Relaxed point defects in PbCa2O4 (Pbam)

Each is one defect in a periodic cell, named by the atoms that it adds and removes. Nearby atoms may have rearranged, and its site needn't be the most stable one. Unless it was free, the lattice is the bulk crystal's, which may come from another functional.

One O vacancy (Ca24O47Pb12, charge +2), loosely relaxed in r2SCAN:
83
Lattice="5.8331 -9.7778 0 5.8331 9.7778 0 5.8331 0 10.1624" pbc="T T T"
O 5.051 -7.847 0.041
O 9.592 -2.911 0.001
O 6.622 -1.962 0.015
Pb 5.812 0.005 0.015
O 2.091 2.886 0.049
O 7.96 2.922 0.002
O 6.689 7.906 0.061
Ca 6.238 -6.547 1.692
O 4.319 -5.347 1.693
O 7.383 -4.399 1.692
Ca 5.441 -3.143 1.692
Ca 2.559 -1.952 1.691
Ca 8.312 -1.787 1.692
O 10.339 -0.465 1.693
O 4.294 -0.358 1.691
O 7.226 0.449 1.691
Ca 9.165 1.77 1.692
Ca 3.513 1.98 1.692
Ca 6.326 3.151 1.693
O 4.318 4.392 1.692
O 7.379 5.401 1.692
Ca 5.408 6.662 1.692
O 7.924 -6.892 3.335
O 10.884 1.93 3.344
O 6.691 7.907 3.322
Pb 8.758 -4.889 3.394
O 3.753 -2.943 3.399
O 9.592 -2.911 3.383
O 6.623 -1.963 3.369
Pb 5.813 0.003 3.366
O 5.064 1.997 3.397
O 7.96 2.921 3.383
Pb 8.767 4.876 3.402
Pb 11.52 -0.054 3.53
Ca 9.175 -8.002 5.065
O 10.14 -5.363 5.071
O 7.356 -4.431 5.058
Ca 5.408 -3.136 5.078
Ca 11.237 -3.146 5.104
Ca 8.292 -1.804 5.078
O 10.205 -0.472 5.137
O 4.417 -0.447 5.058
O 7.231 0.461 5.056
O 13.022 0.473 5.064
Ca 9.15 1.793 5.11
Ca 6.256 3.123 5.081
Ca 12.1 3.096 5.083
O 10.153 4.391 5.083
O 7.351 5.367 5.069
Ca 8.338 8.009 5.088
Pb 5.84 0.009 6.713
O 10.851 -7.82 6.773
Pb 8.746 -4.895 6.775
O 9.563 -2.939 6.773
O 6.632 -1.957 6.784
O 12.466 -1.956 6.762
Pb 11.672 0.009 6.836
O 10.851 1.958 6.775
O 7.931 2.922 6.785
O 13.764 2.922 6.763
Pb 8.745 4.884 6.772
O 9.564 6.839 6.773
O 16.039 -0.473 8.41
Ca 14.984 1.793 8.438
Ca 11.237 6.632 8.443
Ca 12.099 -6.681 8.465
O 10.153 -5.386 8.464
O 13.189 -4.43 8.489
Ca 11.241 -3.135 8.467
Ca 8.338 -1.768 8.457
Ca 14.126 -1.804 8.469
O 10.249 -0.448 8.489
O 7.189 0.472 8.485
O 13.065 0.461 8.491
Ca 9.175 1.776 8.483
Ca 12.088 3.123 8.466
O 10.139 4.415 8.476
O 13.185 5.366 8.478
Pb 17.353 -0.054 10.019
Pb 8.768 -4.9 10.145
O 9.586 -2.942 10.146
O 10.897 1.998 10.15
Pb 8.757 4.889 10.153

One O vacancy (Ca24O47Pb12, charge +1, atomic moments summing to 0.7 μB), loosely relaxed in r2SCAN:
83
Lattice="5.8331 -9.7778 0 5.8331 9.7778 0 5.8331 0 10.1624" pbc="T T T"
O 5.015 -7.784 0.023
O 9.575 -2.926 0.002
O 6.623 -1.963 0.006
Pb 5.805 0.003 0.007
O 2.089 2.888 0.042
O 7.946 2.922 -0.001
O 6.69 7.83 0.035
Ca 6.221 -6.566 1.693
O 4.315 -5.327 1.692
O 7.367 -4.409 1.692
Ca 5.433 -3.137 1.691
Ca 2.532 -1.947 1.692
Ca 8.297 -1.796 1.692
O 10.231 -0.483 1.69
O 4.3 -0.375 1.692
O 7.197 0.459 1.692
Ca 9.162 1.756 1.692
Ca 3.479 1.947 1.692
Ca 6.316 3.14 1.693
O 4.309 4.378 1.692
O 7.374 5.384 1.692
Ca 5.401 6.667 1.692
O 7.922 -6.891 3.343
O 6.692 7.827 3.349
Pb 8.751 -4.896 3.394
O 3.756 -2.942 3.399
O 9.575 -2.927 3.382
O 6.623 -1.964 3.378
Pb 5.806 0.002 3.377
Pb 11.611 -0.012 3.419
O 5.048 1.993 3.397
O 10.847 1.995 3.361
O 7.945 2.922 3.386
Pb 8.765 4.876 3.403
Ca 9.175 -8.003 5.078
O 10.142 -5.361 5.073
O 7.35 -4.436 5.063
Ca 5.41 -3.129 5.086
Ca 11.243 -3.128 5.087
Ca 8.317 -1.777 5.071
O 4.423 -0.451 5.075
O 10.266 -0.462 5.068
O 7.23 0.462 5.06
O 13.053 0.475 5.091
Ca 9.163 1.783 5.095
Ca 6.256 3.118 5.085
Ca 12.094 3.095 5.081
O 10.153 4.407 5.091
O 7.352 5.359 5.077
Ca 8.334 8.008 5.085
Pb 5.845 0.006 6.745
O 10.85 -7.817 6.774
Pb 8.747 -4.889 6.772
O 9.565 -2.927 6.765
O 6.645 -1.964 6.775
O 12.478 -1.965 6.771
Pb 11.678 0.005 6.803
O 10.85 1.96 6.774
O 7.935 2.924 6.78
O 13.767 2.924 6.767
Pb 8.747 4.889 6.776
O 9.566 6.851 6.782
Ca 12.094 -6.682 8.466
O 10.152 -5.371 8.457
O 13.183 -4.435 8.484
Ca 11.242 -3.128 8.46
Ca 8.334 -1.769 8.461
Ca 14.149 -1.778 8.474
O 10.255 -0.451 8.471
O 16.097 -0.463 8.476
O 7.22 0.475 8.459
O 13.064 0.462 8.488
Ca 9.175 1.775 8.47
Ca 14.996 1.783 8.453
Ca 12.09 3.118 8.462
O 10.143 4.417 8.474
O 13.185 5.36 8.47
Ca 11.243 6.65 8.459
Pb 8.765 -4.902 10.145
O 9.589 -2.941 10.147
Pb 17.44 -0.012 10.124
O 10.881 1.994 10.15
Pb 8.751 4.882 10.153

One Ca vacancy (Ca23O48Pb12, charge -2), loosely relaxed in r2SCAN:
83
Lattice="5.8331 -9.7778 0 5.8331 9.7778 0 5.8331 0 10.1624" pbc="T T T"
Pb 8.742 -4.886 0.02
O 6.627 -1.959 0.003
Pb 0.01 -0.007 0.011
Pb 5.824 0.01 0.018
Pb 8.72 4.897 -0.001
O 4.208 -5.359 1.693
O 7.511 -4.176 1.692
Ca 5.437 -3.229 1.691
Ca 2.51 -1.789 1.692
Ca 8.321 -1.779 1.692
O 10.288 -0.484 1.693
O 4.419 -0.441 1.692
O 1.443 0.324 1.694
O 7.245 0.505 1.69
Ca 3.16 1.865 1.692
Ca 9.407 1.981 1.691
Ca 6.266 3.049 1.692
O 4.339 4.41 1.692
O 7.306 5.358 1.693
Ca 5.398 6.666 1.692
Pb 8.742 -4.886 3.365
O 3.735 -2.917 3.386
O 9.581 -2.919 3.406
O 6.627 -1.96 3.381
Pb 5.827 0.009 3.363
Pb 11.675 -0.005 3.375
O 5.017 1.966 3.407
O 7.919 2.931 3.42
Pb 8.722 4.899 3.387
O 6.649 7.798 3.399
O 8.033 -6.849 3.495
O 10.778 1.866 3.524
Ca 12.072 3.133 4.938
Ca 9.18 -8.02 5.095
O 10.172 -5.307 5.101
O 7.352 -4.38 5.075
Ca 5.396 -3.1 5.078
Ca 11.228 -3.088 5.088
Ca 8.312 -1.802 5.074
O 4.437 -0.479 5.079
O 10.278 -0.54 5.113
O 7.227 0.437 5.092
O 13.089 0.433 5.086
Ca 9.14 1.738 5.101
Ca 6.242 3.138 5.108
O 10.142 4.454 5.081
O 7.342 5.372 5.092
Ca 8.319 7.999 5.079
O 10.852 -7.811 6.788
Pb 8.745 -4.891 6.764
O 9.548 -2.918 6.787
O 6.646 -1.971 6.765
O 12.48 -1.97 6.782
Pb 5.83 -0.001 6.784
Pb 11.661 0 6.765
O 10.851 1.967 6.76
O 7.915 2.931 6.793
O 13.747 2.931 6.755
Pb 8.745 4.887 6.784
O 9.549 6.859 6.76
O 16.112 -0.54 8.434
Ca 14.973 1.738 8.447
Ca 12.075 3.137 8.44
O 10.172 4.471 8.446
O 10.141 -5.323 8.466
O 13.184 -4.379 8.472
Ca 11.228 -3.099 8.468
Ca 8.317 -1.779 8.468
Ca 14.147 -1.8 8.472
O 10.268 -0.48 8.466
O 7.255 0.433 8.463
O 13.061 0.436 8.455
Ca 9.18 1.758 8.454
O 13.175 5.372 8.455
Ca 11.229 6.689 8.459
Ca 12.072 -6.645 8.61
O 10.779 -7.913 10.023
O 15.414 -2.919 10.14
O 10.849 1.966 10.14
O 8.033 2.93 10.052
O 13.752 2.93 10.127
O 12.482 7.796 10.149
O 9.567 -2.919 10.161

One Ca vacancy (Ca23O48Pb12, charge -1, atomic moments summing to 0.9 μB), loosely relaxed in r2SCAN:
83
Lattice="5.8331 -9.7778 0 5.8331 9.7778 0 5.8331 0 10.1624" pbc="T T T"
Pb 8.74 -4.888 0.015
O 3.739 -2.934 0.004
O 6.628 -1.955 0.006
Pb 0.018 -0.008 0.011
Pb 5.823 0.013 0.017
O 4.218 -5.385 1.692
O 7.51 -4.182 1.692
Ca 5.443 -3.22 1.692
Ca 2.516 -1.794 1.692
Ca 8.323 -1.771 1.692
O 10.294 -0.476 1.691
O 4.421 -0.443 1.691
O 1.442 0.322 1.692
O 7.243 0.511 1.691
Ca 3.165 1.864 1.693
Ca 9.375 1.946 1.693
Ca 6.264 3.048 1.692
O 4.337 4.414 1.692
O 7.326 5.351 1.692
Ca 5.405 6.659 1.691
Pb 8.74 -4.888 3.368
O 3.739 -2.933 3.38
O 9.581 -2.92 3.399
O 6.628 -1.955 3.378
Pb 5.824 0.012 3.365
Pb 11.684 -0.007 3.373
O 5.016 1.968 3.405
O 7.922 2.932 3.418
Pb 8.721 4.895 3.398
O 6.651 7.794 3.395
O 8.026 -6.845 3.491
O 10.774 1.867 3.521
Ca 12.075 3.134 4.951
Ca 9.179 -8.02 5.09
O 10.169 -5.309 5.094
O 7.353 -4.374 5.074
Ca 5.396 -3.095 5.081
Ca 11.231 -3.093 5.086
Ca 8.308 -1.798 5.07
O 4.438 -0.483 5.079
O 10.281 -0.532 5.099
O 7.226 0.441 5.09
O 13.082 0.436 5.078
Ca 9.137 1.747 5.108
Ca 6.238 3.134 5.109
O 10.135 4.452 5.089
O 7.346 5.372 5.093
Ca 8.321 8 5.079
O 10.849 -7.814 6.788
Pb 8.743 -4.891 6.758
O 9.549 -2.917 6.78
O 6.645 -1.965 6.77
O 12.478 -1.964 6.776
Pb 5.832 0.004 6.78
Pb 11.664 0.005 6.769
O 10.849 1.964 6.761
O 7.913 2.935 6.795
O 13.745 2.934 6.752
Pb 8.745 4.889 6.797
O 9.55 6.862 6.765
O 16.114 -0.531 8.448
Ca 14.969 1.749 8.441
Ca 12.072 3.133 8.44
O 10.138 -5.326 8.46
O 13.184 -4.373 8.474
Ca 11.228 -3.095 8.465
Ca 8.321 -1.78 8.467
Ca 14.142 -1.798 8.475
O 10.27 -0.483 8.467
O 7.25 0.436 8.47
O 13.06 0.44 8.457
Ca 9.179 1.759 8.458
O 10.172 4.469 8.456
O 13.177 5.374 8.455
Ca 11.229 6.685 8.46
Ca 12.076 -6.643 8.597
O 10.775 -7.91 10.028
O 15.413 -2.92 10.147
O 10.848 1.968 10.143
O 8.027 2.933 10.057
O 13.755 2.932 10.13
Pb 14.553 4.893 10.148
O 12.484 7.793 10.151

One Pb vacancy (Ca24O48Pb11, charge -4), loosely relaxed in r2SCAN:
83
Lattice="5.8331 -9.7778 0 5.8331 9.7778 0 5.8331 0 10.1624" pbc="T T T"
O 4.927 -7.589 -0.001
Pb 2.915 -4.886 0.001
Pb 8.749 -4.887 0.001
O 9.532 -2.913 -0.001
O 6.647 -1.97 -0.001
Pb 5.832 0.002 0.001
O 6.739 7.591 -0.001
Ca 6.225 -6.766 1.629
Ca 2.407 -1.688 1.636
Ca 9.257 1.694 1.638
Ca 5.441 6.769 1.63
O 4.329 -5.28 1.731
O 7.337 -4.432 1.68
Ca 5.382 -3.1 1.699
Ca 8.317 -1.777 1.716
O 4.466 -0.487 1.675
O 7.198 0.493 1.674
Ca 3.349 1.782 1.717
Ca 6.282 3.104 1.7
O 4.328 4.438 1.681
O 7.336 5.284 1.732
O 10.037 -0.455 2.045
O 1.627 0.46 2.044
Pb 11.665 0.003 3.301
O 7.962 -6.828 3.413
Pb 8.749 -4.886 3.376
O 3.712 -2.903 3.401
O 9.536 -2.946 3.413
O 6.643 -1.981 3.39
Pb 5.832 0.003 3.388
O 5.021 1.987 3.391
O 10.867 2.02 3.42
O 7.953 2.907 3.401
Pb 8.749 4.891 3.386
O 6.632 7.764 3.42
O 4.449 -0.457 5.031
O 7.215 0.463 5.029
Ca 9.172 -8.041 5.101
O 10.165 -5.33 5.079
O 7.334 -4.442 5.079
Ca 5.405 -3.109 5.094
Ca 11.238 -3.108 5.066
Ca 8.326 -1.73 5.1
O 10.282 -0.457 5.129
O 13.05 0.462 5.131
Ca 9.172 1.736 5.061
Ca 6.261 3.114 5.095
Ca 12.095 3.113 5.067
O 10.166 4.447 5.081
O 7.333 5.336 5.08
Ca 8.326 8.047 5.06
O 10.866 -7.759 6.741
O 6.632 -2.014 6.74
O 7.962 2.951 6.748
O 9.536 6.833 6.748
Pb 8.749 -4.887 6.775
O 9.545 -2.903 6.76
O 12.478 -1.981 6.77
Pb 11.665 0.003 6.77
O 10.855 1.987 6.771
O 13.786 2.907 6.761
Pb 8.749 4.892 6.781
Pb 5.835 0.003 6.861
O 15.873 -0.457 8.118
O 7.463 0.459 8.116
O 10.161 -5.279 8.431
Ca 14.15 -1.777 8.444
Ca 9.181 1.782 8.444
O 13.17 5.286 8.43
Ca 12.057 -6.765 8.532
O 13.171 -4.434 8.48
Ca 11.216 -3.1 8.461
Ca 8.241 -1.689 8.523
O 10.303 -0.489 8.486
O 13.031 0.491 8.487
Ca 15.091 1.692 8.525
Ca 12.115 3.106 8.462
O 10.159 4.438 8.479
Ca 11.273 6.772 8.532
O 9.6 -2.936 10.161
O 10.852 1.974 10.161
O 7.966 2.917 10.161
O 13.731 2.94 10.161

One interstitial O atom (Ca24O49Pb12, charge -2), loosely relaxed in r2SCAN:
85
Lattice="5.8331 -9.7778 0 5.8331 9.7778 0 5.8331 0 10.1624" pbc="T T T"
Ca 2.551 -1.606 1.594
Ca 3.324 1.638 1.61
Ca 6.267 -6.682 1.703
O 4.336 -5.349 1.7
O 7.359 -4.405 1.695
Ca 5.41 -3.087 1.733
Ca 8.301 -1.754 1.677
O 10.231 -0.455 1.671
O 7.225 0.469 1.666
Ca 9.156 1.762 1.69
Ca 6.255 3.089 1.684
O 4.347 4.471 1.681
O 7.344 5.314 1.686
Ca 5.436 6.674 1.688
O 7.086 -9.201 1.776
O 4.595 -0.632 1.999
O 7.949 -6.837 3.372
Pb 8.769 -4.88 3.371
O 3.747 -2.953 3.401
O 9.595 -2.918 3.389
Pb 5.97 0.03 3.426
Pb 11.612 -0.004 3.384
O 5.049 1.977 3.389
O 10.823 1.991 3.41
O 7.946 2.916 3.399
Pb 8.756 4.885 3.376
O 6.669 7.829 3.353
O 6.747 -1.99 3.461
Ca 9.204 -7.977 5.035
O 13.113 0.482 5.027
Ca 8.369 8.006 5.028
O 10.16 -5.354 5.069
O 7.355 -4.445 5.084
Ca 5.444 -3.109 5.089
Ca 11.277 -3.107 5.067
Ca 8.37 -1.772 5.129
O 4.46 -0.456 5.101
O 10.293 -0.456 5.056
O 7.28 0.481 5.132
Ca 9.204 1.801 5.123
Ca 6.269 3.125 5.083
Ca 12.102 3.124 5.075
O 10.16 4.424 5.09
O 7.354 5.334 5.072
O 10.823 -7.786 6.747
O 12.58 -1.99 6.697
Pb 11.801 0.03 6.73
Pb 8.755 -4.893 6.783
O 9.58 -2.952 6.756
O 6.669 -1.948 6.804
Pb 5.777 -0.003 6.775
O 10.882 1.978 6.769
O 7.948 2.94 6.786
O 13.779 2.916 6.76
Pb 8.768 4.897 6.786
O 9.595 6.859 6.768
O 10.427 -0.633 8.158
Ca 11.244 -3.085 8.424
O 7.085 0.578 8.381
Ca 12.1 -6.682 8.455
O 10.17 -5.348 8.458
O 13.193 -4.404 8.463
Ca 14.133 -1.755 8.481
O 16.063 -0.457 8.486
O 13.059 0.468 8.491
Ca 9.156 1.636 8.547
Ca 14.99 1.762 8.468
Ca 12.087 3.091 8.474
O 10.18 4.473 8.477
O 13.178 5.316 8.472
Ca 11.269 6.675 8.469
Ca 8.384 -1.606 8.564
Pb 11.677 -9.747 10.159
O 10.838 -7.795 10.161
Pb 8.766 -4.886 10.161
O 9.591 -2.943 10.16
O 15.384 -2.908 10.161
O 12.421 -1.95 10.161
Pb 11.361 -0.086 10.16
O 9.036 -0.021 10.16
O 10.916 2.016 10.16
O 7.928 2.948 10.16
O 13.803 2.932 10.16
Pb 8.764 4.893 10.161
O 12.45 7.832 10.16

One interstitial O atom (Ca24O49Pb12, charge -1, atomic moments summing to 0.8 μB), loosely relaxed in r2SCAN:
85
Lattice="5.8331 -9.7778 0 5.8331 9.7778 0 5.8331 0 10.1624" pbc="T T T"
O 5.016 -7.798 0.002
O 3.752 -2.937 0.001
Pb 5.864 -0.007 0.004
O 5.087 1.966 0.002
Pb 2.927 4.893 0.001
Ca 2.538 -1.662 1.628
Ca 3.347 1.681 1.625
Ca 6.278 -6.673 1.701
O 4.328 -5.358 1.7
O 7.361 -4.415 1.7
Ca 5.422 -3.081 1.71
Ca 8.348 -1.782 1.7
O 10.256 -0.459 1.689
O 7.294 0.466 1.686
Ca 9.19 1.793 1.697
Ca 6.263 3.121 1.695
O 4.341 4.449 1.688
O 7.353 5.332 1.689
Ca 5.437 6.668 1.692
O 7.124 -9.225 1.767
O 4.623 -0.587 1.8
O 7.951 -6.846 3.378
Pb 8.768 -4.886 3.379
O 3.744 -2.927 3.385
O 9.591 -2.922 3.395
O 6.712 -1.981 3.428
Pb 5.926 0.01 3.406
Pb 11.624 -0.005 3.401
O 5.036 1.956 3.366
O 10.838 1.98 3.413
O 7.941 2.932 3.395
Pb 8.758 4.897 3.384
O 6.664 7.828 3.369
Ca 9.183 -7.989 5.044
O 10.163 -5.342 5.074
O 7.361 -4.43 5.086
Ca 5.432 -3.113 5.081
Ca 11.259 -3.109 5.079
Ca 8.343 -1.78 5.112
O 4.437 -0.467 5.062
O 10.274 -0.465 5.093
O 7.256 0.476 5.093
O 13.086 0.474 5.065
Ca 9.187 1.794 5.105
Ca 6.26 3.12 5.076
Ca 12.1 3.115 5.079
O 10.166 4.424 5.085
O 7.358 5.357 5.074
Ca 8.34 7.992 5.052
O 10.811 -7.788 6.728
O 12.525 -1.973 6.742
Pb 8.758 -4.885 6.782
O 9.574 -2.925 6.78
O 6.658 -1.948 6.792
Pb 5.767 -0.003 6.75
Pb 11.737 0.011 6.757
O 10.86 1.954 6.792
O 7.948 2.934 6.773
O 13.767 2.931 6.764
Pb 8.767 4.888 6.774
O 9.585 6.853 6.762
Ca 12.103 -6.691 8.447
O 10.414 -0.566 8.39
O 7.065 0.605 8.355
O 10.164 -5.357 8.461
O 13.199 -4.411 8.459
Ca 11.249 -3.089 8.458
Ca 14.171 -1.787 8.46
Ca 8.348 -1.678 8.532
O 16.065 -0.457 8.469
O 13.105 0.469 8.467
Ca 9.156 1.675 8.53
Ca 15.013 1.789 8.457
Ca 12.09 3.117 8.466
O 10.17 4.449 8.471
O 13.186 5.339 8.474
Ca 11.264 6.665 8.463
Pb 11.664 -9.761 10.15
Pb 8.765 -4.887 10.16
O 15.408 -2.925 10.16
O 12.514 -1.971 10.16
O 8.77 0.002 10.156
O 7.94 2.943 10.158
O 13.785 2.93 10.159
O 12.441 7.821 10.155

One interstitial Ca atom (Ca25O48Pb12, charge +2), loosely relaxed in r2SCAN:
85
Lattice="5.8331 -9.7778 0 5.8331 9.7778 0 5.8331 0 10.1624" pbc="T T T"
Pb 2.96 -4.907 -0.001
Pb 2.924 4.89 -0.001
O 4.384 -0.437 1.638
Ca 6.273 -6.691 1.685
O 4.342 -5.366 1.686
O 7.367 -4.448 1.671
Ca 5.439 -3.132 1.682
Ca 8.337 -1.774 1.697
O 10.259 -0.468 1.719
O 1.426 0.494 1.659
O 7.243 0.483 1.711
Ca 9.194 1.781 1.702
Ca 6.331 3.131 1.696
O 4.321 4.392 1.712
O 7.389 5.388 1.696
Ca 5.397 6.645 1.701
Ca 2.453 -2.023 1.809
Ca 3.466 2.121 1.888
O 7.928 -6.804 3.445
Pb 8.721 -4.828 3.416
O 3.771 -2.951 3.414
O 9.572 -2.901 3.373
O 6.648 -1.964 3.36
Pb 5.819 -0.013 3.389
Pb 11.704 0.015 3.399
O 5.08 1.974 3.429
O 10.878 1.964 3.374
O 7.958 2.921 3.377
Pb 8.798 4.858 3.399
O 6.635 7.818 3.397
Ca 9.181 1.757 5.039
O 7.364 5.386 5.048
Ca 9.182 -8.024 5.12
O 10.158 -5.344 5.057
O 7.367 -4.393 5.109
Ca 5.425 -3.107 5.082
Ca 11.257 -3.106 5.075
Ca 8.338 -1.755 5.059
O 4.447 -0.46 5.077
O 10.279 -0.459 5.08
O 7.249 0.45 5.069
O 13.082 0.45 5.09
Ca 6.264 3.14 5.073
Ca 12.096 3.139 5.085
O 10.16 4.434 5.1
Ca 8.337 8.024 5.097
O 9.603 -2.95 6.744
O 10.913 1.974 6.729
O 7.927 2.973 6.715
Pb 8.721 4.948 6.737
O 10.878 -7.813 6.784
Pb 8.8 -4.919 6.761
O 6.636 -1.96 6.76
O 12.481 -1.964 6.797
Pb 5.869 0.015 6.76
Pb 11.652 -0.013 6.769
O 13.792 2.921 6.782
O 9.572 6.876 6.784
Ca 8.286 -2.024 8.35
Ca 9.3 2.122 8.271
O 16.092 -0.469 8.439
O 13.078 0.485 8.446
O 10.153 4.394 8.445
Ca 12.106 -6.691 8.474
O 10.176 -5.365 8.474
O 13.202 -4.447 8.485
Ca 11.272 -3.131 8.475
Ca 14.171 -1.773 8.46
O 10.216 -0.439 8.518
O 7.259 0.494 8.498
Ca 15.029 1.78 8.456
Ca 12.164 3.13 8.462
O 13.223 5.388 8.464
Ca 11.232 6.645 8.457
O 10.842 -7.818 10.161
O 9.57 -2.913 10.161
O 15.434 -2.93 10.16
O 12.515 -1.963 10.16
Pb 11.794 0.025 10.158
Pb 17.36 -0.041 10.16
Ca 8.742 0.23 10.159
O 10.799 1.918 10.16
O 8.012 2.852 10.16
O 13.774 2.92 10.16
O 12.553 7.876 10.16

One interstitial Pb atom (Ca24O48Pb13, charge +4), loosely relaxed in r2SCAN:
85
Lattice="5.8331 -9.7778 0 5.8331 9.7778 0 5.8331 0 10.1624" pbc="T T T"
O 4.96 -7.876 0.021
Pb 3.068 -4.931 0.035
O 3.79 -2.943 0.02
O 6.689 -2.036 0.041
Pb 5.779 -0.128 0
O 2.095 2.862 0.032
O 6.577 7.69 0.008
Pb 5.807 9.715 0.017
O 9.681 -3.094 0.054
O 5.044 1.931 0.101
O 7.72 3.001 0.146
Ca 6.248 -6.719 1.719
O 4.311 -5.419 1.745
O 7.435 -4.467 1.725
Ca 5.427 -3.19 1.725
Ca 8.312 -1.9 1.717
Ca 2.497 -1.844 1.707
O 10.25 -0.564 1.741
O 4.43 -0.513 1.714
O 1.352 0.384 1.693
O 7.118 0.575 1.722
Ca 3.25 1.644 1.709
Ca 9.223 1.689 1.719
O 4.603 4.309 1.712
O 7.385 5.447 1.679
Pb 6.249 2.746 1.805
Ca 5.351 6.951 1.951
O 7.831 2.917 3.294
O 7.957 -6.914 3.369
Pb 8.778 -4.975 3.448
O 3.753 -2.936 3.399
O 6.673 -2.041 3.378
Pb 5.78 -0.141 3.441
O 5.023 1.913 3.374
O 10.824 1.939 3.386
Pb 8.712 4.917 3.408
O 9.542 -3.013 3.457
Pb 11.688 0.01 3.453
O 6.682 7.83 3.497
O 7.205 0.47 5.031
Ca 9.162 -8.018 5.115
O 10.137 -5.43 5.122
O 7.34 -4.516 5.096
Ca 5.427 -3.215 5.054
Ca 8.348 -1.806 5.095
O 10.254 -0.494 5.088
O 4.42 -0.441 5.105
O 13.047 0.489 5.135
Ca 9.16 1.735 5.09
Ca 12.08 3.062 5.076
O 10.097 4.331 5.052
O 7.338 5.267 5.088
Ca 8.342 8.015 5.113
Ca 11.261 -3.182 5.161
Ca 6.245 3.101 5.15
O 6.666 -1.945 6.706
O 9.515 6.795 6.73
O 10.844 -7.834 6.812
Pb 8.719 -4.931 6.795
O 9.559 -2.99 6.815
O 12.472 -1.997 6.819
Pb 11.626 -0.064 6.777
Pb 5.882 0.03 6.76
O 10.8 1.895 6.769
O 7.937 2.869 6.814
O 13.778 2.875 6.804
Pb 8.769 4.817 6.774
Ca 11.127 6.993 8.257
Ca 12.11 2.846 8.357
Ca 12.078 -6.728 8.497
O 10.131 -5.451 8.509
O 13.188 -4.465 8.459
Ca 11.241 -3.178 8.473
Ca 8.323 -1.843 8.491
Ca 14.098 -1.817 8.477
O 10.236 -0.487 8.509
O 16.09 -0.549 8.453
O 7.21 0.404 8.513
O 13.009 0.466 8.526
Ca 9.137 1.706 8.486
Ca 15.022 1.692 8.464
O 10.218 4.38 8.542
O 13.197 5.343 8.525
Pb 14.482 -4.945 10.135
Ca 11.713 5.181 10.158

One interstitial Pb atom (Ca24O48Pb13, charge +2), loosely relaxed in r2SCAN:
85
Lattice="5.8331 -9.7778 0 5.8331 9.7778 0 5.8331 0 10.1624" pbc="T T T"
Pb 3.034 -0.006 0.001
Ca 6.251 -6.664 1.694
O 4.323 -5.361 1.684
O 7.352 -4.407 1.696
Ca 5.43 -3.071 1.691
Ca 8.353 -1.769 1.72
O 4.555 -0.61 1.687
O 10.263 -0.462 1.711
O 7.294 0.494 1.729
O 1.384 0.552 1.709
Ca 9.206 1.793 1.706
Ca 6.315 3.137 1.712
O 4.304 4.404 1.7
O 7.376 5.378 1.7
Ca 5.372 6.639 1.703
Ca 2.399 -2.133 1.838
Ca 3.412 2.17 1.852
O 7.908 -6.785 3.443
Pb 8.709 -4.816 3.421
O 3.768 -2.97 3.429
O 9.58 -2.899 3.385
O 6.68 -1.964 3.395
Pb 5.849 -0.01 3.411
Pb 11.682 0.022 3.401
O 5.058 1.962 3.391
O 10.856 1.984 3.391
O 7.944 2.914 3.377
Pb 8.807 4.838 3.415
O 6.62 7.817 3.405
O 10.156 -5.36 5.042
O 7.36 5.373 5.036
Ca 9.178 -8.012 5.097
O 7.361 -4.407 5.121
Ca 5.434 -3.117 5.084
Ca 11.266 -3.116 5.073
Ca 8.346 -1.746 5.071
O 4.444 -0.446 5.084
O 10.276 -0.446 5.074
O 7.247 0.468 5.078
O 13.081 0.468 5.083
Ca 9.178 1.766 5.06
Ca 6.255 3.131 5.066
Ca 12.089 3.129 5.092
O 10.157 4.417 5.115
Ca 8.346 8.031 5.085
Pb 8.809 -4.941 6.744
O 9.601 -2.97 6.728
Pb 11.68 -0.008 6.746
O 7.909 2.993 6.714
Pb 8.709 4.962 6.733
O 10.856 -7.794 6.766
O 6.621 -1.96 6.752
O 12.514 -1.963 6.762
Pb 5.848 0.022 6.761
O 10.891 1.964 6.767
O 13.778 2.914 6.782
O 9.581 6.878 6.772
Ca 8.233 -2.132 8.32
Ca 9.247 2.168 8.306
Ca 14.186 -1.769 8.437
O 16.095 -0.463 8.448
O 13.127 0.493 8.428
Ca 12.148 3.137 8.446
Ca 12.085 -6.665 8.464
O 10.157 -5.36 8.475
O 13.187 -4.406 8.46
Ca 11.264 -3.07 8.465
O 10.387 -0.61 8.472
O 7.217 0.553 8.451
Ca 15.04 1.793 8.451
O 10.137 4.404 8.456
O 13.21 5.378 8.457
Ca 11.206 6.641 8.454
O 10.839 -7.8 10.16
Pb 8.787 -4.923 10.161
Pb 14.549 -4.832 10.16
O 9.542 -2.915 10.16
O 15.434 -2.91 10.16
O 12.577 -1.978 10.16
Pb 11.934 0.022 10.16
Pb 17.374 -0.016 10.159
O 10.786 1.839 10.161
O 7.966 2.947 10.16
O 13.743 2.913 10.16
O 12.506 7.86 10.16
